Relaxed structures: P63/mmc MnBi(10-10) on Pnma NiSi(001)

2 cells of MnBi(10-10) on 3 of NiSi(001), with [0001] along [1-10]; the film is strained by +4.0% and −4.5% in the plane and +0.2% along its normal. The learned potential PET-MAD placed the film on the substrate, for up to three pairs of terminations. DFT then relaxed up to 6 Å on each side of the interface, with the rest of the substrate held and the rest of the film rigid, and the same atoms of each slab alone.

The interface (16 Bi, 16 Mn, 30 Ni and 30 Si atoms), relaxed in r2SCAN+rVV10:
92
Lattice="3.3285 5.109 0 -6.657 5.109 0 0 0 40.96" pbc="T T F"
Si -0.831 0.936 6.648
Si -4.159 6.045 6.648
Si -0.831 6.045 6.648
Ni -2.497 2.421 7.065
Ni 0.832 2.421 7.065
Ni -2.497 7.53 7.065
Ni -5.824 5.022 7.727
Ni -2.496 5.022 7.727
Ni 0.833 5.022 7.727
Si -4.161 3.463 8.203
Si -0.832 3.463 8.203
Si -4.161 8.572 8.203
Si 0.832 1.612 9.22
Si -2.496 6.721 9.22
Si 0.832 6.721 9.22
Ni -4.161 5.133 9.775
Ni -0.832 5.133 9.775
Ni 2.496 5.133 9.775
Ni -0.832 2.599 10.435
Ni -4.161 7.708 10.435
Ni -0.832 7.708 10.435
Si -2.496 4.193 11.032
Si 0.833 4.193 11.032
Si -2.496 9.302 11.032
Si -0.832 0.914 11.947
Si -4.161 6.023 11.947
Si -0.832 6.023 11.947
Ni -2.496 2.513 12.535
Ni 0.832 2.513 12.535
Ni -2.496 7.622 12.535
Ni -5.825 5.068 13.218
Ni -2.496 5.068 13.218
Ni 0.832 5.068 13.218
Si -4.161 3.469 13.806
Si -0.832 3.469 13.806
Si -4.161 8.578 13.806
Si 0.847 1.649 14.741
Si -2.494 6.731 14.698
Si 0.83 6.736 14.768
Ni -4.167 5.14 15.291
Ni -0.824 5.119 15.351
Ni 2.533 5.158 15.401
Ni -0.799 2.571 16.037
Ni -4.1 7.734 15.977
Ni -0.905 7.652 15.975
Si -2.532 4.093 16.542
Si 0.884 4.152 16.6
Si -2.463 9.306 16.682
Si -4.019 5.995 17.419
Si -1.095 6.074 17.648
Si -0.695 0.962 17.773
Ni -2.616 2.347 17.959
Ni 1.257 2.552 18.222
Ni -2.741 7.698 18.289
Si -0.796 3.376 18.542
Ni 0.715 5.053 18.668
Ni -2.7 4.79 18.806
Ni -5.473 5.037 18.816
Si -0.859 8.215 19.49
Si 2.582 4.193 19.581
Bi -4.402 6.682 20.704
Bi -0.899 4.337 21.078
Mn -1.778 6.96 21.671
Mn -3.508 4.148 21.78
Mn -0.222 1.597 21.873
Mn 1.648 4.201 21.927
Bi 0.651 6.767 23.18
Bi -2.573 9.353 23.213
Bi -2.607 5.516 24.273
Bi 0.725 2.94 24.355
Mn -1.771 2.959 25.623
Mn -3.442 8.036 25.639
Mn -5.072 5.499 25.663
Mn -0.134 5.491 25.651
Bi 2.386 5.496 26.885
Bi -0.942 8.05 26.885
Bi -0.942 4.219 28.124
Bi -4.271 6.773 28.124
Mn -0.11 1.664 29.362
Mn -3.438 4.219 29.362
Mn 1.554 4.219 29.362
Mn -1.774 6.773 29.362
Bi 0.722 6.773 30.601
Bi -2.606 9.328 30.601
Bi 0.722 2.941 31.84
Bi -2.606 5.496 31.84
Mn -1.774 2.942 33.078
Mn -5.103 5.496 33.078
Mn -0.11 5.496 33.078
Mn -3.438 8.05 33.078
Bi 2.386 5.496 34.317
Bi -0.942 8.05 34.317

The slab of Pnma NiSi(001) alone (30 Ni and 30 Si atoms), relaxed in r2SCAN+rVV10:
60
Lattice="3.3285 5.109 0 -6.657 5.109 0 0 0 25.92" pbc="T T F"
Si -0.831 0.936 6.63
Si -4.159 6.045 6.63
Si -0.831 6.045 6.63
Ni -2.497 2.421 7.047
Ni 0.832 2.421 7.047
Ni -2.497 7.53 7.047
Ni -5.824 5.022 7.709
Ni -2.496 5.022 7.709
Ni 0.833 5.022 7.709
Si -4.161 3.463 8.184
Si -0.832 3.463 8.184
Si -4.161 8.572 8.184
Si 0.832 1.612 9.202
Si -2.496 6.721 9.202
Si 0.832 6.721 9.202
Ni -4.161 5.133 9.757
Ni -0.832 5.133 9.757
Ni 2.496 5.133 9.757
Ni -0.832 2.599 10.417
Ni -4.161 7.708 10.417
Ni -0.832 7.708 10.417
Si -2.496 4.193 11.014
Si 0.833 4.193 11.014
Si -2.496 9.302 11.014
Si -0.832 0.914 11.929
Si -4.161 6.023 11.929
Si -0.832 6.023 11.929
Ni -2.496 2.513 12.517
Ni 0.832 2.513 12.517
Ni -2.496 7.622 12.517
Ni -5.825 5.068 13.2
Ni -2.496 5.068 13.2
Ni 0.832 5.068 13.2
Si -4.161 3.469 13.788
Si -0.832 3.469 13.788
Si -4.161 8.578 13.788
Si 0.827 1.646 14.698
Si -2.5 6.728 14.699
Si 0.847 6.752 14.757
Ni -4.189 5.133 15.271
Ni -0.811 5.133 15.328
Ni 2.51 5.162 15.334
Ni -4.163 7.715 15.938
Ni -0.755 2.579 16.049
Ni -0.892 7.659 15.988
Si -2.511 4.101 16.487
Si 0.885 4.187 16.583
Si -2.521 9.28 16.609
Si -4.115 5.978 17.404
Si -1.066 6.075 17.648
Si -0.672 0.97 17.768
Ni -2.532 2.355 17.937
Ni 1.174 2.549 18.181
Ni -2.807 7.639 18.151
Ni 0.735 5.055 18.639
Si -0.806 3.436 18.702
Ni -2.693 4.82 18.665
Ni -5.549 4.974 18.74
Si -0.897 8.263 19.117
Si 2.544 3.971 19.39

The strained slab of P63/mmc MnBi(10-10) alone (16 Bi and 16 Mn atoms), relaxed in r2SCAN+rVV10:
32
Lattice="3.3285 5.109 0 -6.657 5.109 0 0 0 26.88" pbc="T T F"
Bi -0.939 4.216 6.582
Bi -4.268 6.771 6.582
Mn -0.055 1.719 7.904
Mn 1.505 4.159 7.903
Mn -3.384 4.273 7.904
Mn -1.824 6.714 7.903
Bi 0.725 6.771 9.044
Bi -2.604 9.325 9.044
Bi 0.724 2.938 10.377
Bi -2.604 5.493 10.377
Mn -1.781 2.935 11.571
Mn -5.11 5.49 11.571
Mn -0.099 5.495 11.57
Mn -3.428 8.05 11.57
Bi 2.388 5.492 12.821
Bi -0.941 8.046 12.821
Bi -0.941 4.215 14.059
Bi -4.269 6.769 14.059
Mn -0.108 1.66 15.298
Mn -3.437 4.215 15.298
Mn 1.556 4.215 15.298
Mn -1.773 6.769 15.298
Bi 0.724 6.769 16.537
Bi -2.605 9.324 16.537
Bi 0.724 2.937 17.775
Bi -2.605 5.492 17.775
Mn -1.773 2.937 19.014
Mn -5.101 5.492 19.014
Mn -0.108 5.492 19.014
Mn -3.437 8.046 19.014
Bi 2.388 5.492 20.252
Bi -0.941 8.046 20.252
